Relaxed structures: Fm-3m KCl(100) on Fm-3m NaCl(100)

4 cells of KCl(100) on 5 of NaCl(100), with [01-1] along [01-3]; the film is strained by −0.5% and −0.5% in the plane and +0.4% along its normal. The learned potential PET-MAD placed the film on the substrate, for up to three pairs of terminations. DFT then relaxed up to 6 Å on each side of the interface, with the rest of the substrate held and the rest of the film rigid, and the same atoms of each slab alone.

The interface (59 Cl, 24 K and 35 Na atoms), relaxed in r2SCAN+rVV10:
118
Lattice="3.9255 7.8509 0 -7.8509 3.9255 0 0 0 50.4" pbc="T T F"
Cl -1.96 1.96 7.395
Cl -5.885 5.886 7.395
Cl -1.96 5.886 7.395
Cl 1.966 5.886 7.395
Cl -1.96 9.811 7.395
Na -7.848 3.925 7.502
Na -3.922 3.925 7.502
Na 0.003 3.924 7.502
Na -3.922 7.85 7.502
Na 0.003 7.85 7.502
Na -1.952 1.968 10.209
Cl -7.848 3.925 10.241
Cl -3.923 3.925 10.241
Cl 0.002 3.925 10.241
Na -5.877 5.893 10.209
Na -1.952 5.893 10.209
Na 1.974 5.893 10.209
Cl -3.923 7.85 10.241
Cl 0.003 7.85 10.241
Na -1.952 9.819 10.209
Na 0 0 13.008
Cl -1.963 1.963 13.008
Na -3.926 3.925 13.008
Na 0 3.925 13.008
Cl -5.888 5.888 13.008
Cl -1.963 5.888 13.008
Cl 1.963 5.888 13.008
Na -3.925 7.851 13.008
Na 0 7.851 13.008
Cl -1.963 9.814 13.008
Cl 0 0 15.783
Na -1.963 1.963 15.783
Cl -3.926 3.925 15.783
Cl 0 3.925 15.783
Na -5.888 5.888 15.783
Na -1.963 5.888 15.783
Na 1.963 5.888 15.783
Cl -3.925 7.851 15.783
Cl 0 7.851 15.783
Na -1.963 9.814 15.783
Na 0 0 18.559
Cl -1.963 1.963 18.559
Na -3.926 3.925 18.559
Na 0 3.925 18.559
Cl -5.888 5.888 18.559
Cl -1.963 5.888 18.559
Cl 1.963 5.888 18.559
Na -3.925 7.851 18.559
Na 0 7.851 18.559
Cl -1.963 9.814 18.559
Cl 0.001 0.036 21.316
Cl 0.003 3.896 21.316
Na 1.972 5.888 21.317
Cl -3.893 7.846 21.328
Cl -0.033 7.843 21.305
Na -2.002 1.965 21.372
Cl -3.934 3.924 21.391
Na -1.968 5.845 21.368
Na -5.853 5.89 21.37
Na -1.967 9.845 21.374
Na -0.035 0.088 24.043
Na 0.051 3.875 24.037
Cl 1.989 5.898 24.008
Na -0.058 7.792 24.009
Na -3.842 7.873 24.076
Cl -2.049 1.914 24.182
Cl -1.908 5.796 24.192
Cl -5.826 5.946 24.207
Cl -2.016 9.869 24.196
Na -3.948 3.912 24.384
Cl -4.088 3.839 27.233
Cl -0.159 1.846 27.392
K -1.175 4.852 27.407
K -5.131 6.761 27.414
Cl -2.159 7.757 27.383
K 0.854 8.761 27.385
K -3.106 10.644 27.395
Cl 1.765 5.788 27.524
K -0.169 1.868 30.51
K -4.097 3.836 30.48
Cl -1.166 4.808 30.5
Cl -5.074 6.767 30.505
K -2.132 7.756 30.506
Cl 0.805 8.758 30.486
Cl -3.099 10.704 30.494
K 1.792 5.801 30.552
Cl -0.17 1.861 33.628
Cl -4.095 3.824 33.628
K -1.151 4.806 33.628
Cl 1.793 5.787 33.628
K -5.077 6.768 33.628
Cl -2.132 7.75 33.628
K 0.812 8.731 33.628
K -3.114 10.694 33.628
K -0.17 1.861 36.76
K -4.095 3.824 36.76
Cl -1.151 4.806 36.76
K 1.793 5.787 36.76
Cl -5.077 6.768 36.76
K -2.132 7.75 36.76
Cl 0.812 8.731 36.76
Cl -3.114 10.694 36.76
Cl -0.166 1.868 39.889
Cl -4.091 3.831 39.889
K -1.144 4.812 39.888
Cl 1.797 5.793 39.889
K -5.069 6.775 39.888
Cl -2.129 7.756 39.889
K 0.819 8.738 39.888
K -3.107 10.701 39.888
K -0.17 1.867 42.984
K -4.096 3.83 42.984
Cl -1.153 4.813 43.01
K 1.792 5.793 42.984
Cl -5.078 6.775 43.01
K -2.133 7.756 42.984
Cl 0.81 8.738 43.01
Cl -3.115 10.701 43.01

The strained slab of Fm-3m KCl(100) alone (24 Cl and 24 K atoms), relaxed in r2SCAN+rVV10:
48
Lattice="3.9255 7.8509 0 -7.8509 3.9255 0 0 0 28.8" pbc="T T F"
Cl -0.168 1.874 6.585
Cl -4.095 3.833 6.59
K -1.151 4.815 6.619
Cl 1.792 5.798 6.591
K -5.074 6.777 6.607
Cl -2.132 7.761 6.587
K 0.813 8.74 6.61
K -3.115 10.703 6.617
K -0.167 1.861 9.702
K -4.092 3.822 9.706
Cl -1.152 4.805 9.712
K 1.794 5.785 9.708
Cl -5.075 6.769 9.705
K -2.129 7.748 9.703
Cl 0.813 8.73 9.708
Cl -3.114 10.694 9.711
Cl -0.168 1.856 12.833
Cl -4.093 3.818 12.833
K -1.149 4.8 12.833
Cl 1.795 5.781 12.833
K -5.074 6.763 12.833
Cl -2.13 7.744 12.833
K 0.814 8.725 12.833
K -3.112 10.688 12.833
K -0.168 1.856 15.965
K -4.093 3.818 15.965
Cl -1.149 4.8 15.965
K 1.795 5.781 15.965
Cl -5.074 6.763 15.965
K -2.13 7.744 15.965
Cl 0.814 8.725 15.965
Cl -3.112 10.688 15.965
Cl -0.164 1.862 19.093
Cl -4.089 3.825 19.093
K -1.142 4.807 19.092
Cl 1.799 5.788 19.093
K -5.067 6.77 19.092
Cl -2.127 7.75 19.093
K 0.821 8.732 19.092
K -3.105 10.695 19.092
K -0.168 1.862 22.189
K -4.094 3.825 22.189
Cl -1.151 4.807 22.215
K 1.794 5.787 22.189
Cl -5.076 6.77 22.215
K -2.131 7.75 22.189
Cl 0.812 8.732 22.215
Cl -3.113 10.695 22.215
